Relaxed structures from a DFT study of Ga on Si's site at the single Shockley stacking fault (3,1) on (0001) in SiC (P63mc); 4H polytype

They can include metastable forms, forms that only their symmetry keeps from distorting, and reference structures, such as a clean host or a free molecule. Many lattices were held, and may come from another functional. Learned potentials proposed many of the starting structures, and made any amorphous part.

A periodic cell with the fault and a point defect at one site (144 C, 1 Ga and 143 Si atoms, charge -1), relaxed in r2SCAN:
288
Lattice="9.2277 -5.3276 0 0 10.6552 0 -1.538 -0.8879 30.2142" pbc="T T T"
Si 4.614 -2.664 0
Si 7.691 -2.664 0.001
Si 0.001 0 0
Si 3.076 0 -0.001
Si 6.153 0 -0.001
Si 1.538 2.664 -0.001
Si 4.614 2.664 -0.001
Si 7.691 2.664 -0.001
Si 0.001 5.328 0
Si 3.076 5.328 -0.001
Si 6.152 5.328 -0.001
Si 1.539 7.991 0.001
C 4.615 -2.664 1.896
C 7.691 -2.664 1.896
C 0.001 0 1.896
C 3.077 0 1.896
C 6.153 0 1.896
C 1.539 2.664 1.896
C 4.614 2.664 1.896
C 7.691 2.664 1.896
C 0.001 5.327 1.896
C 3.077 5.328 1.896
C 6.153 5.328 1.896
C 1.539 7.991 1.896
Si 7.69 -4.44 2.517
Si 3.077 -1.776 2.517
Si 6.153 -1.776 2.517
Si 1.539 0.888 2.517
Si 4.615 0.888 2.517
Si 7.691 0.888 2.517
Si 0.001 3.552 2.517
Si 3.077 3.552 2.517
Si 6.152 3.552 2.517
Si 1.539 6.216 2.517
Si 4.615 6.215 2.517
Si 0.001 8.879 2.517
C 7.69 -4.44 4.405
C 3.076 -1.776 4.405
C 6.152 -1.776 4.406
C 1.538 0.888 4.405
C 4.614 0.888 4.405
C 7.69 0.888 4.405
C 0.001 3.551 4.405
C 3.076 3.552 4.405
C 6.152 3.551 4.405
C 1.539 6.215 4.405
C 4.614 6.215 4.405
C 0.001 8.879 4.405
Si 6.152 -3.552 5.036
Si 1.538 -0.888 5.036
Si 4.614 -0.888 5.036
Si 7.69 -0.888 5.036
Si 0 1.776 5.036
Si 3.076 1.776 5.036
Si 6.152 1.776 5.036
Si 1.538 4.439 5.036
Si 4.614 4.439 5.036
Si 7.69 4.439 5.036
Si 0.001 7.103 5.036
Si 3.076 7.103 5.036
C 6.152 -3.552 6.928
C 1.538 -0.888 6.928
C 4.614 -0.888 6.928
C 7.69 -0.888 6.928
C 0 1.775 6.928
C 3.076 1.776 6.928
C 6.152 1.775 6.928
C 1.539 4.439 6.928
C 4.614 4.439 6.928
C 7.69 4.439 6.928
C 0 7.103 6.928
C 3.076 7.103 6.928
Si 7.69 -4.44 7.554
Si 3.076 -1.776 7.554
Si 6.152 -1.776 7.554
Si 1.538 0.888 7.554
Si 4.614 0.888 7.554
Si 7.69 0.887 7.554
Si 0.001 3.551 7.554
Si 3.076 3.551 7.554
Si 6.152 3.551 7.554
Si 1.538 6.215 7.554
Si 4.614 6.215 7.554
Si 0 8.879 7.554
C 7.69 -4.44 9.438
C 3.076 -1.776 9.438
C 6.152 -1.776 9.438
C 1.539 0.888 9.438
C 4.614 0.888 9.438
C 7.69 0.888 9.438
C 0.001 3.551 9.438
C 3.076 3.551 9.438
C 6.152 3.551 9.438
C 1.539 6.215 9.438
C 4.614 6.215 9.438
C 0 8.879 9.438
Si 4.614 -2.664 10.073
Si 7.69 -2.664 10.072
Si 0.001 0 10.073
Si 3.076 0 10.073
Si 6.152 0 10.073
Si 1.539 2.663 10.073
Si 4.614 2.664 10.073
Si 7.69 2.663 10.072
Si 0.001 5.327 10.072
Si 3.076 5.327 10.073
Si 6.152 5.327 10.072
Si 1.538 7.991 10.072
C 4.614 -2.664 11.961
C 7.69 -2.665 11.96
C 0.001 0 11.961
C 3.076 0 11.962
C 6.152 0 11.961
C 1.538 2.663 11.962
C 4.614 2.664 11.962
C 7.69 2.663 11.96
C 0.001 5.327 11.96
C 3.076 5.327 11.961
C 6.152 5.327 11.96
C 1.538 7.992 11.96
Si 7.69 -4.441 12.59
Si 3.076 -1.776 12.591
Si 6.153 -1.776 12.59
Si 1.539 0.888 12.593
Si 4.614 0.888 12.593
Si 7.691 0.887 12.59
Si 0 3.551 12.591
Si 3.076 3.551 12.593
Si 6.152 3.551 12.591
Si 1.539 6.216 12.59
Si 4.614 6.216 12.59
Si 0 8.879 12.59
C 7.689 -4.441 14.47
C 3.076 -1.776 14.472
C 6.154 -1.777 14.47
C 1.538 0.888 14.474
C 4.614 0.888 14.474
C 7.692 0.886 14.47
C 0 3.551 14.472
C 3.076 3.551 14.474
C 6.152 3.551 14.472
C 1.539 6.217 14.47
C 4.614 6.217 14.47
C -0.001 8.878 14.47
Si 6.152 -3.552 15.104
Si 1.536 -0.889 15.104
Si 4.616 -0.889 15.104
Si 7.691 -0.889 15.105
Si -0.002 1.774 15.104
Si 3.076 1.776 15.117
Si 6.154 1.774 15.104
Si 1.539 4.442 15.104
Si 4.614 4.442 15.104
Si 7.689 4.439 15.105
Si 0 7.103 15.104
Si 3.076 7.104 15.105
C 6.152 -3.552 16.985
C 1.534 -0.892 16.979
C 4.619 -0.892 16.979
C 7.691 -0.889 16.988
C -0.005 1.773 16.979
C 3.076 1.776 16.998
C 6.157 1.773 16.979
C 1.537 4.445 16.979
C 4.615 4.445 16.979
C 7.689 4.439 16.988
C 0 7.103 16.984
C 3.076 7.104 16.988
Si 4.615 -2.665 17.624
Si 7.689 -2.665 17.624
Si 0.002 0.001 17.622
Si 3.076 -0.013 17.629
Si 6.15 0.001 17.622
Si 1.527 2.67 17.629
Si 4.625 2.67 17.628
Si 7.691 2.662 17.624
Si 0.001 5.329 17.624
Si 3.076 5.325 17.622
Si 6.152 5.329 17.624
Si 1.537 7.99 17.624
C 4.62 -2.681 19.515
C 7.672 -2.661 19.514
C 3.076 -0.105 19.477
C 0.005 0.002 19.513
C 6.147 0.002 19.513
C 1.448 2.716 19.477
C 4.706 2.716 19.477
C 7.708 2.667 19.514
C -0.011 5.341 19.515
C 3.076 5.322 19.513
C 6.164 5.341 19.514
C 1.532 7.974 19.514
Si 6.152 -3.552 20.141
Si 1.549 -0.898 20.132
Si 4.603 -0.898 20.132
Si 7.684 -0.885 20.137
Si -0.003 1.79 20.132
Si 6.156 1.79 20.132
Si 1.524 4.435 20.132
Si 4.629 4.435 20.132
Si 7.696 4.443 20.137
Si 0.001 7.103 20.141
Si 3.076 7.097 20.137
Ga 3.077 1.776 20.152
C 6.152 -3.552 22.04
C 1.541 -0.889 22.037
C 4.612 -0.888 22.037
C 7.689 -0.887 22.036
C 0.002 1.778 22.037
C 6.152 1.778 22.037
C 1.537 4.437 22.037
C 4.616 4.438 22.037
C 7.692 4.44 22.036
C 0 7.103 22.04
C 3.076 7.102 22.036
C 3.077 1.776 22.154
Si 4.613 -2.662 22.655
Si 7.693 -2.664 22.655
Si 0.005 0.002 22.651
Si 3.076 0.008 22.672
Si 6.148 0.002 22.651
Si 1.546 2.66 22.672
Si 4.607 2.66 22.672
Si 7.688 2.664 22.655
Si 0.002 5.325 22.655
Si 3.076 5.323 22.651
Si 6.151 5.326 22.655
Si 1.54 7.994 22.655
C 0.002 0.001 24.55
C 6.151 0.001 24.549
C 3.077 5.326 24.55
C 4.613 -2.666 24.552
C 7.689 -2.662 24.551
C 3.077 -0.012 24.569
C 1.528 2.67 24.569
C 4.625 2.67 24.57
C 7.691 2.665 24.551
C -0.001 5.328 24.552
C 6.154 5.328 24.552
C 1.539 7.99 24.552
Si 7.692 -4.439 25.174
Si 3.076 -1.78 25.183
Si 6.151 -1.775 25.174
Si 1.54 0.889 25.179
Si 4.613 0.889 25.179
Si 7.689 0.889 25.174
Si -0.003 3.554 25.183
Si 3.076 3.55 25.179
Si 6.156 3.554 25.183
Si 1.538 6.214 25.174
Si 4.615 6.214 25.174
Si 0.002 8.88 25.174
C 7.691 -4.439 27.076
C 3.077 -1.78 27.082
C 6.151 -1.776 27.076
C 1.538 0.888 27.08
C 4.615 0.888 27.08
C 7.69 0.889 27.076
C -0.003 3.554 27.082
C 3.076 3.552 27.08
C 6.156 3.554 27.082
C 1.538 6.214 27.076
C 4.615 6.214 27.076
C 0.002 8.879 27.076
Si 4.615 -2.666 27.695
Si 7.689 -2.663 27.695
Si 0.001 0 27.694
Si 3.077 -0.001 27.695
Si 6.152 0 27.694
Si 1.537 2.664 27.695
Si 4.616 2.664 27.695
Si 7.692 2.664 27.695
Si -0.001 5.328 27.695
Si 3.077 5.327 27.694
Si 6.154 5.328 27.695
Si 1.539 7.99 27.695
C 4.615 -2.665 29.588
C 7.69 -2.664 29.588
C 0 0 29.587
C 3.077 -0.001 29.587
C 6.153 0 29.587
C 1.538 2.664 29.587
C 4.615 2.664 29.588
C 7.691 2.663 29.588
C 0 5.328 29.588
C 3.077 5.328 29.587
C 6.152 5.328 29.588
C 1.538 7.991 29.587

A periodic cell with the fault and a point defect at one site (144 C, 1 Ga and 143 Si atoms, charge -1), relaxed in r2SCAN:
288
Lattice="9.2277 -5.3276 0 0 10.6552 0 -1.538 -0.8879 30.2142" pbc="T T T"
Si 4.614 -2.665 0.004
Si 7.692 -2.665 0.001
Si 3.088 -0.006 0.008
Si 6.154 0.001 0.004
Si 1.539 2.678 0.008
Si 4.613 2.663 0.001
Si 7.691 2.663 0.004
Si -0.001 5.328 0.004
Si 3.078 5.329 0.004
Si 6.151 5.329 0.004
Si 9.217 5.321 0.008
Si 1.539 7.994 0.001
C 4.625 -2.677 1.895
C 7.694 -2.666 1.892
C -0.09 -0.052 1.857
C 3.167 -0.052 1.857
C 6.17 -0.002 1.895
C 4.61 2.662 1.892
C 7.679 2.651 1.895
C 1.539 2.769 1.857
C -0.006 5.344 1.895
C 3.083 5.344 1.895
C 6.135 5.326 1.895
C 1.538 7.997 1.892
Si 7.687 -4.452 2.507
Si 3.089 -1.772 2.507
Si 6.157 -1.778 2.512
Ga 1.539 0.889 2.525
Si 4.618 0.875 2.507
Si 7.69 0.889 2.516
Si 6.147 3.549 2.512
Si 0.01 3.562 2.507
Si 3.067 3.562 2.507
Si 1.538 6.222 2.512
Si 4.614 6.216 2.516
Si -0.013 8.883 2.507
C 7.691 -4.439 4.407
C 3.075 -1.775 4.407
C 6.153 -1.776 4.407
C 4.613 0.889 4.407
C 7.69 0.888 4.409
C 0.001 3.551 4.406
C 3.076 3.551 4.407
C 6.152 3.552 4.407
C 1.538 6.216 4.407
C 4.614 6.216 4.409
C 0.001 8.88 4.407
C 1.538 0.888 4.525
Si 6.155 -3.553 5.031
Si 1.538 -0.88 5.047
Si 4.612 -0.886 5.03
Si 7.693 -0.889 5.031
Si 0.007 1.772 5.047
Si 3.069 1.772 5.047
Si 6.149 1.775 5.031
Si 1.538 4.437 5.03
Si 4.611 4.438 5.031
Si 7.693 4.441 5.03
Si 0 7.107 5.031
Si 3.076 7.107 5.031
C 6.15 -3.551 6.933
C 4.613 -0.887 6.934
C 7.689 -0.887 6.933
C 6.153 1.777 6.933
C 1.538 4.438 6.934
C 4.615 4.441 6.933
C 7.691 4.441 6.934
C 0 7.102 6.933
C 3.076 7.102 6.933
C 1.538 -0.9 6.95
C -0.011 1.782 6.95
C 3.086 1.782 6.95
Si 6.151 -1.775 7.549
Si 1.538 0.888 7.546
Si 7.69 0.888 7.549
Si 6.153 3.553 7.549
Si 1.538 6.214 7.549
Si 4.614 6.216 7.549
Si 7.688 -4.438 7.555
Si 3.075 -1.778 7.555
Si 4.616 0.89 7.555
Si -0.003 3.553 7.555
Si 3.078 3.553 7.555
Si 0 8.877 7.555
C 7.687 -4.441 9.448
C 3.078 -1.777 9.448
C 6.152 -1.776 9.444
C 1.538 0.888 9.445
C 4.616 0.887 9.449
C 7.689 0.888 9.444
C 0 3.554 9.448
C 3.076 3.555 9.449
C 6.151 3.551 9.444
C 1.538 6.216 9.444
C 4.614 6.216 9.444
C -0.003 8.878 9.448
Si 4.615 -2.664 10.071
Si 7.69 -2.664 10.07
Si 0 0 10.07
Si 3.075 0 10.07
Si 6.152 -0.001 10.071
Si 1.538 2.664 10.07
Si 4.613 2.664 10.071
Si 7.688 2.663 10.071
Si 0 5.329 10.071
Si 3.075 5.329 10.071
Si 6.15 5.327 10.071
Si 1.538 7.992 10.07
C 4.614 -2.664 11.969
C 7.69 -2.664 11.968
C 0 0 11.968
C 3.076 0 11.969
C 6.152 -0.001 11.969
C 1.538 2.664 11.968
C 4.613 2.664 11.969
C 7.688 2.663 11.969
C 0 5.329 11.969
C 3.075 5.329 11.969
C 6.15 5.327 11.969
C 1.538 7.992 11.968
Si 7.689 -4.44 12.587
Si 3.076 -1.776 12.587
Si 6.152 -1.776 12.588
Si 1.537 0.888 12.587
Si 4.614 0.888 12.587
Si 7.689 0.888 12.588
Si 0 3.552 12.587
Si 3.075 3.552 12.587
Si 6.151 3.551 12.588
Si 1.538 6.216 12.588
Si 4.613 6.216 12.589
Si -0.001 8.879 12.587
C 7.689 -4.44 14.478
C 3.076 -1.776 14.478
C 6.152 -1.776 14.479
C 1.538 0.888 14.478
C 4.614 0.888 14.479
C 7.689 0.888 14.479
C 0 3.552 14.479
C 3.076 3.552 14.479
C 6.151 3.551 14.479
C 1.538 6.216 14.479
C 4.614 6.215 14.479
C 0 8.879 14.478
Si 6.152 -3.552 15.102
Si 1.537 -0.888 15.102
Si 4.614 -0.888 15.102
Si 7.69 -0.888 15.102
Si 0 1.775 15.102
Si 3.076 1.776 15.102
Si 6.151 1.776 15.102
Si 1.538 4.44 15.102
Si 4.613 4.44 15.102
Si 7.689 4.44 15.102
Si 0 7.103 15.102
Si 3.076 7.104 15.102
C 6.151 -3.552 16.991
C 1.538 -0.888 16.99
C 4.614 -0.888 16.991
C 7.69 -0.888 16.991
C 0 1.776 16.991
C 3.076 1.776 16.991
C 6.151 1.776 16.991
C 1.538 4.439 16.991
C 4.613 4.44 16.991
C 7.689 4.44 16.991
C 0 7.103 16.991
C 3.076 7.104 16.991
Si 4.614 -2.664 17.621
Si 7.689 -2.664 17.621
Si 0 0 17.621
Si 3.075 0 17.621
Si 6.152 0 17.621
Si 1.538 2.663 17.621
Si 4.614 2.664 17.621
Si 7.689 2.664 17.621
Si 0 5.327 17.621
Si 3.076 5.328 17.621
Si 6.151 5.328 17.621
Si 1.538 7.991 17.621
C 4.614 -2.663 19.513
C 7.69 -2.664 19.512
C 0 0 19.513
C 3.076 0 19.512
C 6.152 0 19.513
C 1.538 2.664 19.513
C 4.614 2.664 19.513
C 7.69 2.664 19.512
C 0 5.328 19.513
C 3.076 5.328 19.512
C 6.152 5.328 19.512
C 1.538 7.992 19.513
Si 6.152 -3.551 20.144
Si 1.538 -0.888 20.144
Si 4.614 -0.887 20.144
Si 7.69 -0.888 20.144
Si 0 1.776 20.144
Si 3.076 1.776 20.144
Si 6.152 1.776 20.144
Si 1.538 4.44 20.144
Si 4.614 4.44 20.144
Si 7.69 4.44 20.144
Si 0 7.104 20.144
Si 3.076 7.104 20.144
C 6.152 -3.551 22.034
C 1.538 -0.887 22.034
C 4.614 -0.887 22.033
C 7.69 -0.888 22.033
C 0 1.776 22.034
C 3.076 1.776 22.034
C 6.153 1.776 22.033
C 1.538 4.44 22.033
C 4.615 4.44 22.033
C 7.69 4.44 22.034
C 0 7.104 22.033
C 3.076 7.104 22.033
Si 4.614 -2.663 22.661
Si 7.69 -2.663 22.663
Si 0 0 22.663
Si 3.076 0.001 22.663
Si 6.152 0 22.661
Si 1.538 2.664 22.663
Si 4.615 2.665 22.662
Si 7.69 2.664 22.663
Si 0 5.328 22.662
Si 3.076 5.328 22.661
Si 6.152 5.328 22.663
Si 1.538 7.992 22.663
C 4.614 -2.663 24.543
C 7.69 -2.663 24.544
C 0.001 0.001 24.545
C 3.076 0.001 24.544
C 6.152 0.001 24.542
C 1.539 2.664 24.544
C 4.615 2.665 24.543
C 7.691 2.664 24.544
C 0.001 5.328 24.543
C 3.077 5.328 24.542
C 6.153 5.329 24.544
C 1.538 7.992 24.544
Si 7.691 -4.439 25.183
Si 3.077 -1.775 25.181
Si 6.152 -1.775 25.18
Si 1.538 0.888 25.183
Si 4.615 0.889 25.18
Si 7.691 0.888 25.18
Si 0.001 3.552 25.181
Si 3.077 3.553 25.18
Si 6.152 3.552 25.181
Si 1.538 6.215 25.18
Si 4.614 6.217 25.18
Si 0.001 8.881 25.183
C 7.691 -4.439 27.069
C 3.076 -1.775 27.067
C 6.15 -1.774 27.066
C 1.538 0.888 27.07
C 4.616 0.89 27.065
C 7.691 0.886 27.065
C 0 3.552 27.067
C 3.078 3.553 27.065
C 6.153 3.553 27.067
C 1.538 6.214 27.065
C 4.613 6.218 27.065
C 0.001 8.88 27.069
Si 4.613 -2.662 27.699
Si 7.688 -2.662 27.698
Si 0.001 0.001 27.711
Si 3.078 0.002 27.698
Si 6.152 0.001 27.698
Si 1.541 2.665 27.698
Si 4.616 2.665 27.699
Si 7.691 2.662 27.698
Si 0.001 5.327 27.699
Si 3.077 5.328 27.698
Si 6.151 5.33 27.698
Si 1.538 7.99 27.698
C 4.614 -2.663 29.581
C 7.686 -2.66 29.572
C 0 0 29.592
C 3.082 0.003 29.572
C 6.152 0.001 29.578
C 1.543 2.668 29.572
C 4.615 2.665 29.581
C 7.69 2.658 29.572
C 0.001 5.327 29.581
C 3.076 5.328 29.578
C 6.147 5.33 29.572
C 1.539 7.986 29.572

A periodic cell with the fault and a point defect at one site (144 C, 1 Ga and 143 Si atoms, charge -1), relaxed in r2SCAN:
288
Lattice="9.2277 -5.3276 0 0 10.6552 0 -1.538 -0.8879 30.2142" pbc="T T T"
Ga 0.002 0.001 0.001
C 4.613 -2.662 1.895
C 7.689 -2.665 1.894
C 3.076 0.003 1.894
C 6.153 0.001 1.896
C 1.541 2.663 1.894
C 4.616 2.665 1.895
C 7.693 2.664 1.894
C 0.001 5.327 1.895
C 3.077 5.328 1.896
C 6.154 5.331 1.894
C 1.536 7.992 1.894
C 0.001 0.001 2.007
Si 7.699 -4.444 2.528
Si 3.073 -1.773 2.508
Si 6.154 -1.777 2.512
Si 1.531 0.884 2.528
Si 4.612 0.888 2.512
Si 7.692 0.891 2.512
Si 0.001 3.547 2.508
Si 3.075 3.55 2.512
Si 6.157 3.555 2.508
Si 1.538 6.219 2.512
Si 4.617 6.216 2.512
Si 0.001 8.889 2.528
C 7.681 -4.434 4.426
C 3.075 -1.775 4.406
C 6.151 -1.775 4.409
C 1.549 0.894 4.426
C 4.616 0.89 4.408
C 7.691 0.887 4.408
C 0.001 3.551 4.406
C 3.078 3.553 4.408
C 6.154 3.553 4.407
C 1.538 6.214 4.408
C 4.614 6.217 4.408
C 0.001 8.868 4.426
Si 6.149 -3.55 5.04
Si 1.537 -0.887 5.036
Si 4.613 -0.886 5.031
Si 7.69 -0.889 5.031
Si 0.001 1.775 5.036
Si 3.08 1.778 5.039
Si 6.154 1.777 5.031
Si 1.539 4.439 5.031
Si 4.616 4.441 5.031
Si 7.691 4.441 5.036
Si 0.001 7.1 5.039
Si 3.075 7.104 5.031
C 6.149 -3.55 6.938
C 1.539 -0.888 6.937
C 4.614 -0.887 6.933
C 7.69 -0.889 6.932
C 0 1.777 6.937
C 3.08 1.778 6.938
C 6.153 1.776 6.932
C 1.539 4.439 6.932
C 4.615 4.441 6.933
C 7.689 4.439 6.937
C 0 7.099 6.938
C 3.075 7.104 6.932
Si 7.689 -4.439 7.551
Si 3.076 -1.776 7.551
Si 6.151 -1.775 7.552
Si 1.539 0.889 7.551
Si 4.616 0.889 7.552
Si 7.69 0.886 7.552
Si 0 3.552 7.551
Si 3.077 3.553 7.552
Si 6.152 3.552 7.551
Si 1.538 6.214 7.552
Si 4.613 6.216 7.552
Si 0 8.878 7.551
C 7.689 -4.439 9.444
C 3.076 -1.776 9.444
C 6.152 -1.775 9.444
C 1.538 0.888 9.444
C 4.615 0.888 9.444
C 7.689 0.887 9.444
C 0 3.552 9.443
C 3.076 3.553 9.444
C 6.151 3.551 9.444
C 1.539 6.215 9.444
C 4.613 6.215 9.444
C 0 8.879 9.444
Si 4.614 -2.664 10.071
Si 7.69 -2.663 10.07
Si 0 0 10.07
Si 3.076 0 10.07
Si 6.152 0 10.072
Si 1.538 2.664 10.07
Si 4.614 2.664 10.071
Si 7.69 2.664 10.07
Si 0 5.328 10.071
Si 3.076 5.328 10.071
Si 6.152 5.328 10.07
Si 1.538 7.991 10.07
C 4.614 -2.664 11.967
C 7.69 -2.664 11.966
C 0 0 11.966
C 3.076 0 11.967
C 6.152 0 11.967
C 1.538 2.664 11.967
C 4.614 2.664 11.967
C 7.69 2.664 11.967
C 0 5.328 11.967
C 3.076 5.328 11.967
C 6.151 5.328 11.967
C 1.538 7.992 11.967
Si 7.69 -4.44 12.588
Si 3.076 -1.776 12.588
Si 6.152 -1.776 12.588
Si 1.538 0.888 12.588
Si 4.614 0.888 12.588
Si 7.69 0.888 12.588
Si 0 3.552 12.588
Si 3.076 3.552 12.589
Si 6.152 3.552 12.588
Si 1.538 6.216 12.588
Si 4.614 6.216 12.588
Si 0 8.879 12.588
C 7.689 -4.44 14.477
C 3.076 -1.775 14.477
C 6.152 -1.776 14.477
C 1.538 0.888 14.476
C 4.614 0.888 14.477
C 7.69 0.888 14.477
C 0 3.552 14.477
C 3.076 3.552 14.477
C 6.152 3.552 14.477
C 1.538 6.216 14.477
C 4.614 6.216 14.477
C 0 8.879 14.477
Si 6.152 -3.552 15.102
Si 1.538 -0.888 15.102
Si 4.614 -0.888 15.102
Si 7.69 -0.888 15.102
Si 0 1.776 15.102
Si 3.076 1.776 15.103
Si 6.152 1.776 15.103
Si 1.538 4.44 15.102
Si 4.614 4.44 15.103
Si 7.689 4.44 15.102
Si 0 7.104 15.102
Si 3.076 7.104 15.102
C 6.151 -3.552 16.989
C 1.537 -0.888 16.989
C 4.614 -0.888 16.989
C 7.69 -0.888 16.989
C 0 1.776 16.989
C 3.076 1.776 16.989
C 6.152 1.776 16.989
C 1.538 4.44 16.989
C 4.614 4.44 16.989
C 7.689 4.44 16.989
C 0 7.104 16.989
C 3.076 7.104 16.989
Si 4.614 -2.664 17.621
Si 7.69 -2.664 17.621
Si 0 0 17.622
Si 3.075 0 17.621
Si 6.152 0 17.621
Si 1.538 2.664 17.622
Si 4.614 2.664 17.622
Si 7.69 2.664 17.622
Si 0 5.328 17.621
Si 3.076 5.328 17.621
Si 6.152 5.328 17.622
Si 1.538 7.992 17.621
C 4.614 -2.663 19.511
C 7.69 -2.664 19.511
C 0 0 19.512
C 3.076 0.001 19.511
C 6.152 0.001 19.511
C 1.538 2.664 19.511
C 4.614 2.664 19.511
C 7.69 2.664 19.511
C 0 5.328 19.511
C 3.076 5.328 19.511
C 6.152 5.328 19.511
C 1.538 7.992 19.511
Si 6.152 -3.551 20.145
Si 1.538 -0.887 20.145
Si 4.614 -0.887 20.143
Si 7.69 -0.888 20.145
Si 0 1.776 20.145
Si 3.076 1.777 20.145
Si 6.152 1.777 20.145
Si 1.538 4.44 20.143
Si 4.614 4.44 20.145
Si 7.69 4.44 20.146
Si 0 7.104 20.145
Si 3.076 7.104 20.145
C 6.152 -3.551 22.033
C 1.538 -0.887 22.033
C 4.614 -0.887 22.03
C 7.691 -0.888 22.032
C 0 1.776 22.033
C 3.077 1.777 22.033
C 6.152 1.776 22.033
C 1.538 4.441 22.03
C 4.614 4.441 22.033
C 7.69 4.44 22.034
C 0 7.104 22.033
C 3.076 7.105 22.032
Si 4.614 -2.662 22.662
Si 7.69 -2.663 22.665
Si 0 0.001 22.666
Si 3.077 0.001 22.662
Si 6.152 0 22.662
Si 1.539 2.666 22.662
Si 4.615 2.665 22.664
Si 7.69 2.665 22.665
Si 0.001 5.328 22.662
Si 3.075 5.328 22.662
Si 6.152 5.328 22.666
Si 1.538 7.992 22.665
C 4.614 -2.661 24.541
C 7.691 -2.664 24.545
C 0.002 0.001 24.545
C 3.079 0.001 24.541
C 6.152 -0.001 24.541
C 1.54 2.667 24.541
C 4.615 2.665 24.545
C 7.691 2.664 24.545
C 0.002 5.326 24.541
C 3.074 5.329 24.541
C 6.152 5.329 24.545
C 1.538 7.993 24.545
Si 7.691 -4.44 25.187
Si 3.076 -1.774 25.182
Si 6.152 -1.776 25.182
Si 1.543 0.892 25.177
Si 4.616 0.889 25.182
Si 7.691 0.884 25.177
Si 0.001 3.551 25.182
Si 3.078 3.554 25.182
Si 6.153 3.553 25.187
Si 1.537 6.217 25.182
Si 4.61 6.219 25.177
Si 0 8.881 25.187
C 7.691 -4.441 27.072
C 3.074 -1.771 27.069
C 6.151 -1.779 27.07
C 1.55 0.895 27.054
C 4.619 0.889 27.069
C 7.691 0.876 27.054
C 0.003 3.548 27.07
C 3.08 3.556 27.069
C 6.155 3.554 27.072
C 1.535 6.217 27.07
C 4.604 6.223 27.054
C -0.001 8.881 27.072
Si 4.61 -2.663 27.699
Si 7.691 -2.669 27.702
Si 0.014 0.008 27.705
Si 3.08 0.005 27.699
Si 6.155 -0.004 27.699
Si 7.691 2.65 27.705
Si 1.544 2.665 27.699
Si 4.62 2.668 27.701
Si -0.001 5.324 27.699
Si 3.074 5.333 27.699
Si 6.14 5.336 27.705
Si 1.533 7.996 27.702
C 0.091 0.053 29.548
C 7.691 2.561 29.548
C 6.063 5.38 29.548
C 4.602 -2.65 29.584
C 7.691 -2.669 29.585
C 3.094 0.006 29.584
C 6.148 -0.017 29.584
C 1.552 2.677 29.584
C 4.621 2.668 29.585
C 0.006 5.311 29.584
C 3.06 5.334 29.584
C 1.534 7.996 29.585
Si 6.137 -3.556 30.204
Si 3.07 -3.547 30.21
Si 1.543 -0.871 30.204
Si 4.615 -0.887 30.21
Si 0.017 1.772 30.204
Si 3.084 1.781 30.21
Si 6.165 1.766 30.204
Si -1.537 4.432 30.21
Si 1.539 4.441 30.21
Si 4.611 4.457 30.204
Si -0.011 7.093 30.204
